Relaxed crystal structures

Na5NiS4 (P21/m), relaxed in r2SCAN:
{"group": "P2_1/m", "cell": {"a": 7.631, "b": 8.604, "c": 6.643, "beta": 88.74}, "sites": [["Na", "2a", 0, 0, 0], ["Na", "2e", 0.534, 0.25, 0.0342], ["Na", "2e", 0.1527, 0.25, 0.3308], ["Na", "4f", 0.3346, 0.0284, 0.6507], ["Ni", "2e", 0.8163, 0.25, 0.6441], ["S", "2e", 0.8092, 0.25, 0.3065], ["S", "2e", 0.0949, 0.25, 0.7523], ["S", "4f", 0.6801, 0.0321, 0.7662]]}

Cs3NiS3 (P63/m), relaxed in r2SCAN:
{"group": "P6_3/m", "cell": {"a": 9.663, "c": 7.06}, "sites": [["Cs", "6h", 0.8983, 0.2794, 0.25], ["Ni", "2c", "1/3", "2/3", 0.25], ["S", "6h", 0.5669, 0.8713, 0.25]]}

K3NiS3 (C2/m), relaxed in r2SCAN:
{"group": "C2/m", "cell": {"a": 8.413, "b": 12.704, "c": 7.413, "beta": 102.23}, "sites": [["K", "4g", 0, 0.2453, 0], ["K", "4h", 0, 0.1764, 0.5], ["K", "4i", 0.6105, 0, 0.3491], ["Ni", "4i", 0.1653, 0, 0.1475], ["S", "8j", 0.2926, 0.1415, 0.2739], ["S", "4i", 0.0994, 0, 0.8366]]}

Rb3NiS3 (C2/m), relaxed in r2SCAN:
{"group": "C2/m", "cell": {"a": 8.754, "b": 13.076, "c": 7.715, "beta": 103.45}, "sites": [["Rb", "4g", 0, 0.2503, 0], ["Rb", "4h", 0, 0.1766, 0.5], ["Rb", "4i", 0.6136, 0, 0.3447], ["Ni", "4i", 0.1611, 0, 0.1473], ["S", "8j", 0.2872, 0.137, 0.2722], ["S", "4i", 0.0958, 0, 0.846]]}

NiIn2S4 (Imma), relaxed in r2SCAN:
{"group": "Imma", "cell": {"a": 7.427, "b": 7.523, "c": 10.488}, "sites": [["In", "4e", 0, 0.25, 0.1332], ["In", "4b", 0, 0, 0.5], ["Ni", "4d", 0.25, 0.25, 0.75], ["S", "8h", 0, 0.9651, 0.2543], ["S", "8i", 0.2593, 0.25, 0.982]]}

NiAl2S4 (P-3m1), relaxed in r2SCAN:
{"group": "P-3m1", "cell": {"a": 3.621, "c": 12.273}, "sites": [["Ni", "1b", 0, 0, 0.5], ["Al", "2d", "1/3", "2/3", 0.224], ["S", "2d", "1/3", "2/3", 0.8563], ["S", "2d", "1/3", "2/3", 0.4008]]}

Ni2Ga2S5 (P-3m1), relaxed in r2SCAN:
{"group": "P-3m1", "cell": {"a": 3.584, "c": 15.047}, "sites": [["S", "1b", 0, 0, 0.5], ["Ni", "2d", "1/3", "2/3", 0.4064], ["S", "2d", "1/3", "2/3", 0.6679], ["Ga", "2d", "1/3", "2/3", 0.8143], ["S", "2d", "1/3", "2/3", 0.1162]]}

NiIn2S4 (P-3m1), relaxed in r2SCAN:
{"group": "P-3m1", "cell": {"a": 3.814, "c": 12.777}, "sites": [["Ni", "1b", 0, 0, 0.5], ["In", "2d", "1/3", "2/3", 0.2224], ["S", "2d", "1/3", "2/3", 0.8698], ["S", "2d", "1/3", "2/3", 0.4103]]}

Mg4NiS5 (R-3m), relaxed in r2SCAN:
{"group": "R-3m", "cell": {"a": 3.637, "c": 44.335}, "sites": [["Ni", "3a", 0, 0, 0], ["Mg", "6c", 0, 0, 0.3978], ["Mg", "6c", 0, 0, 0.7993], ["S", "6c", 0, 0, 0.6966], ["S", "6c", 0, 0, 0.0985], ["S", "3b", 0, 0, 0.5]]}
